Relaxed structures from a DFT study of these cases:
- an inhibitor layer of phenylphosphonic acid (bound by PhPO3H2 → PC6H6O3* + ½ H2) on bare Ru(0001)
- a full inhibitor layer of phenylphosphonic acid (bound by PhPO3H2 → PC6H6O3* + ½ H2) on bare Ru(0001)

They can include metastable forms and reference structures, such as a clean host or a free molecule. Learned potentials proposed many of the starting structures, and made any amorphous part.

A slab (C12H12O6P2Ru100), relaxed in r2SCAN+rVV10 with the first 50 atoms held:
132
Lattice="13.485 0 0 -6.7425 11.6784 0 0 0 27.5" pbc="T T F"
Ru 0 1.557 6
Ru 2.697 1.557 6
Ru 5.394 1.557 6
Ru 8.091 1.557 6
Ru 10.788 1.557 6
Ru -1.349 3.893 6
Ru 1.348 3.893 6
Ru 4.045 3.893 6
Ru 6.742 3.893 6
Ru 9.439 3.893 6
Ru -2.697 6.229 6
Ru 0 6.229 6
Ru 2.697 6.229 6
Ru 5.394 6.229 6
Ru 8.091 6.229 6
Ru -4.046 8.564 6
Ru -1.349 8.564 6
Ru 1.348 8.564 6
Ru 4.045 8.564 6
Ru 6.742 8.564 6
Ru -5.394 10.9 6
Ru -2.697 10.9 6
Ru 0 10.9 6
Ru 2.697 10.9 6
Ru 5.394 10.9 6
Ru 1.348 0.779 8.126
Ru 4.045 0.779 8.126
Ru 6.742 0.779 8.126
Ru 9.439 0.779 8.126
Ru 12.136 0.779 8.126
Ru 0 3.114 8.126
Ru 2.697 3.114 8.126
Ru 5.394 3.114 8.126
Ru 8.091 3.114 8.126
Ru 10.788 3.114 8.126
Ru -1.349 5.45 8.126
Ru 1.348 5.45 8.126
Ru 4.045 5.45 8.126
Ru 6.742 5.45 8.126
Ru 9.439 5.45 8.126
Ru -2.697 7.786 8.126
Ru 0 7.786 8.126
Ru 2.697 7.786 8.126
Ru 5.394 7.786 8.126
Ru 8.091 7.786 8.126
Ru -4.046 10.121 8.126
Ru -1.349 10.121 8.126
Ru 1.348 10.121 8.126
Ru 4.045 10.121 8.126
Ru 6.742 10.121 8.126
Ru -0.004 1.553 10.223
Ru 6.739 3.892 10.242
Ru 4.04 8.564 10.248
Ru -2.708 10.904 10.243
Ru 0.008 10.902 10.22
Ru 2.695 10.901 10.24
Ru 8.09 1.549 10.25
Ru 2.694 1.562 10.265
Ru 5.394 1.552 10.255
Ru 10.787 1.559 10.272
Ru -1.357 3.892 10.254
Ru 1.358 3.896 10.254
Ru 4.048 3.896 10.256
Ru 9.433 3.896 10.264
Ru -2.704 6.226 10.251
Ru 0.001 6.223 10.265
Ru 2.706 6.231 10.255
Ru 5.395 6.224 10.255
Ru 8.087 6.231 10.258
Ru -4.047 8.564 10.257
Ru -1.346 8.553 10.25
Ru 1.346 8.561 10.256
Ru 6.747 8.559 10.26
Ru -5.402 10.899 10.254
Ru 5.399 10.894 10.261
Ru 1.369 0.77 12.332
Ru 4.058 0.811 12.297
Ru 6.744 0.812 12.348
Ru 9.438 0.781 12.303
Ru 12.111 0.758 12.347
Ru 0.006 3.136 12.309
Ru 2.758 3.117 12.308
Ru 5.384 3.146 12.295
Ru 8.095 3.141 12.292
Ru 10.725 3.112 12.304
Ru 6.743 5.442 12.31
Ru 9.41 5.424 12.29
Ru -1.373 5.457 12.313
Ru 1.375 5.477 12.33
Ru 4.074 5.452 12.3
Ru -2.721 7.766 12.31
Ru 0.026 7.78 12.291
Ru 2.756 7.781 12.287
Ru 5.394 7.787 12.302
Ru 8.056 7.772 12.291
Ru -4.062 10.115 12.326
Ru -1.362 10.11 12.292
Ru 4.059 10.082 12.287
Ru 6.722 10.075 12.303
Ru 1.391 10.097 12.375
C 0.094 0.209 14.432
C -1.208 2.312 14.381
C 1.269 2.381 14.351
C 0.012 3.089 14.433
O -1.327 5.426 14.421
O -2.712 7.833 14.421
C -0.003 9.413 14.361
C -1.268 10.126 14.415
C -1.232 11.576 14.369
C 6.751 0.614 14.488
C 1.32 0.95 14.47
C 12.305 0.877 14.486
O 1.272 5.462 14.46
O -3.968 10.078 14.46
C 1.244 10.112 14.516
C 1.239 11.545 14.454
H 4.597 0.431 14.646
H 11.348 2.825 14.648
H 2.174 2.946 14.603
H -0.019 8.349 14.626
H 8.891 0.393 14.749
H 6.882 10.836 14.722
H 11.464 0.362 14.937
H 2.2 0.466 14.87
H 6.749 1.608 14.92
P -0.025 4.807 14.903
P -2.752 9.274 14.895
H 2.095 9.593 14.942
O -0.073 4.853 16.501
O -2.7 9.269 16.494
H -0.79 5.422 16.802
H -3.427 8.769 16.883
